Relaxed surfaces of HoTiO3Cl (C2/m)

Miller indices refer to the conventional cell with roughly a = 9.7 Å, b = 3.9 Å, c = 10.5 Å, beta = 105.1°. A slab's termination, or an adsorbate's site, needn't be the most stable one. Unless it was free, the lattice is the bulk crystal's, which may come from another functional.

A (001) slab (4 Cl, 4 Ho, 12 O and 4 Ti atoms), relaxed in r2SCAN+rVV10:
24
Lattice="3.828 0 0 -1.914 4.8098 0 0 0 32.4181" pbc="T T F"
Cl 0 1.235 7.467
Ho 1.914 2.863 8.708
O 0 3.782 9.114
O 1.914 1.487 10.324
Ti 0 4.527 10.809
O 1.914 4.074 10.858
O 0 2.863 12.095
Ti 1.914 2.407 12.153
O 1.914 0.654 12.666
O 1.914 3.266 13.801
Ho 0 4.055 14.291
Cl 0 1.254 15.318
Cl 1.914 3.555 17.1
Ho 1.914 0.754 18.127
O 0 1.544 18.617
O 0 4.156 19.752
O 1.914 1.946 20.323
Ti 0 2.403 20.265
Ti 1.914 0.283 21.609
O 0 0.735 21.56
O 0 3.322 22.094
O 1.914 1.028 23.304
Ho 0 1.947 23.71
Cl 1.914 3.574 24.951
